Relaxed crystal structures

FeAsO4 (P3121), relaxed in PBE:
{"group": "P3_121", "cell": {"a": 5.315, "c": 11.79}, "sites": [["Fe", "3a", 0.4581, 0, "1/3"], ["As", "3b", 0.4581, 0, "5/6"], ["O", "6c", 0.408, 0.301, 0.3894], ["O", "6c", 0.4066, 0.2759, 0.879]]}

FeAsO4 (I-4), relaxed in PBE:
{"group": "I-4", "cell": {"a": 5.343, "c": 7.956}, "sites": [["Fe", "2a", 0, 0, 0], ["As", "2c", 0, 0.5, 0.25], ["O", "8g", 0.1231, 0.2653, 0.1297]]}

MgWO4 (P2/c), no spin, relaxed in PBE:
{"group": "P2/c", "cell": {"a": 4.737, "b": 5.757, "c": 4.97, "beta": 90.65}, "sites": [["Mg", "2f", 0.5, 0.6727, 0.25], ["W", "2e", 0, 0.1814, 0.25], ["O", "4g", 0.2148, 0.8924, 0.4372], ["O", "4g", 0.2568, 0.3752, 0.3994]]}

FeVMoO7 (Cc), relaxed in PBE:
{"group": "Cc", "cell": {"a": 9.271, "b": 15.125, "c": 10.911, "beta": 130.6}, "sites": [["Fe", "4a", 0, 0.8833, 0], ["Mo", "4a", -0.0462, 0.9267, 0.2784], ["V", "4a", 0.3574, 0.8375, 0.3828], ["O", "4a", 0.8852, 0.9306, 0.081], ["O", "4a", 0.9801, 0.0348, 0.3602], ["O", "4a", 0.793, 0.8674, 0.2706], ["O", "4a", 0.1826, 0.8687, 0.4067], ["O", "4a", 0.2487, 0.8716, 0.1865], ["O", "4a", 0.3926, 0.7234, 0.4061], ["O", "4a", 0.5523, 0.8896, 0.5108]]}

FeCrVO7 (Cc), relaxed in PBE:
{"group": "Cc", "cell": {"a": 9.051, "b": 14.452, "c": 10.59, "beta": 126.01}, "sites": [["Fe", "4a", 0, 0.8813, 0], ["Cr", "4a", 1.0028, 0.9246, 0.3079], ["V", "4a", 0.3672, 0.8416, 0.3544], ["O", "4a", 0.9199, 0.9254, 0.118], ["O", "4a", 0.9704, 0.0269, 0.3632], ["O", "4a", 0.9099, 0.8444, 0.3389], ["O", "4a", 0.2321, 0.9028, 0.408], ["O", "4a", 0.2417, 0.8626, 0.1527], ["O", "4a", 0.3786, 0.7233, 0.3943], ["O", "4a", 0.5664, 0.8855, 0.4448]]}

FeCrVO7 (Pm), relaxed in PBE:
{"group": "Pm", "cell": {"a": 7.642, "b": 9.972, "c": 7.763, "beta": 84.92}, "sites": [["Fe", "2c", 0, 0.25, 0], ["V", "1a", 0.3229, 0, 0.943], ["Cr", "1a", 0.7122, 0, 0.112], ["O", "2c", 0.1933, 0.1441, 0.973], ["O", "2c", 0.8017, 0.1374, 0.0147], ["O", "1a", 0.4895, 0, 0.1022], ["O", "1a", 0.4187, 0, 0.7522], ["O", "1a", 0.7527, 0, 0.3073], ["V", "1b", 0.0379, 0.5, 0.3087], ["Cr", "1b", 0.8874, 0.5, 0.7357], ["O", "2c", -0.0059, 0.357, 0.1892], ["O", "2c", 0.9859, 0.3625, 0.8063], ["O", "1b", 0.8976, 0.5, 0.5145], ["O", "1b", 0.2398, 0.5, 0.3452], ["O", "1b", 0.6886, 0.5, 0.809]]}

FeVO3(TeO3) (Pm), relaxed in PBE:
{"group": "Pm", "cell": {"a": 6.387, "b": 10.07, "c": 6.46, "beta": 89.45}, "sites": [["Fe", "2c", 0, 0.2503, 0], ["V", "1a", 0.3352, 0, 0.8922], ["Te", "1a", 0.6961, 0, 0.2962], ["O", "2c", 0.1832, 0.1414, 0.8584], ["O", "2c", 0.8162, 0.1451, 0.1567], ["O", "1a", 0.4309, 0, 0.1594], ["O", "1a", 0.5251, 0, 0.7242], ["V", "1b", 0.1099, 0.5, 0.3332], ["Te", "1b", 0.7024, 0.5, 0.703], ["O", "2c", 0.1411, 0.3594, 0.1802], ["O", "2c", 0.8438, 0.3545, 0.8184], ["O", "1b", 0.8415, 0.5, 0.4388], ["O", "1b", 0.2849, 0.5, 0.5132]]}

FeNbO4 (F-43m), relaxed in PBE:
{"group": "F-43m", "cell": {"a": 8.567}, "sites": [["Fe", "4a", 0, 0, 0], ["Nb", "4c", 0.25, 0.25, 0.25], ["O", "16e", 0.1253, 0.1253, 0.1253]]}

FeVMoO7 (Pm), relaxed in PBE:
{"group": "Pm", "cell": {"a": 8.123, "b": 10.201, "c": 8.053, "beta": 89.53}, "sites": [["Fe", "2c", 0, 0.2499, 0], ["V", "1a", 0.2723, 0, 0.9078], ["Mo", "1a", 0.6928, 0, 0.0649], ["O", "2c", 0.1769, 0.1398, 0.9882], ["O", "2c", 0.8088, 0.1443, 0.0097], ["O", "1a", 0.4947, 0, -0.0401], ["O", "1a", 0.254, 0, 0.7109], ["O", "1a", 0.6634, 0, 0.2733], ["V", "1b", 0.0943, 0.5, 0.266], ["Mo", "1b", 0.9424, 0.5, 0.6876], ["O", "2c", 1.0057, 0.3605, 0.1783], ["O", "2c", 0.9872, 0.3555, 0.8074], ["O", "1b", 1.0627, 0.5, 0.4948], ["O", "1b", 0.2867, 0.5, 0.2254], ["O", "1b", 0.739, 0.5, 0.6433]]}

FeCrVO7 (Pm), relaxed in PBE:
{"group": "Pm", "cell": {"a": 7.779, "b": 9.967, "c": 7.744, "beta": 90.32}, "sites": [["Fe", "2c", 0, 0.2499, 0], ["V", "1a", 0.2739, 0, 0.8915], ["Cr", "1a", 0.6895, 0, 0.0334], ["O", "2c", 0.1898, 0.1431, 0.9906], ["O", "2c", 0.8069, 0.138, -0.0069], ["O", "1a", 0.5124, 0, -0.0974], ["O", "1a", 0.2185, 0, 0.693], ["O", "1a", 0.6356, 0, 0.229], ["V", "1b", 0.0972, 0.5, 0.2751], ["Cr", "1b", 0.9547, 0.5, 0.6872], ["O", "2c", 0.9968, 0.357, 0.1908], ["O", "2c", 0.9912, 0.3619, 0.8063], ["O", "1b", 1.0903, 0.5, 0.5145], ["O", "1b", 0.2932, 0.5, 0.2166], ["O", "1b", 0.7619, 0.5, 0.6243]]}
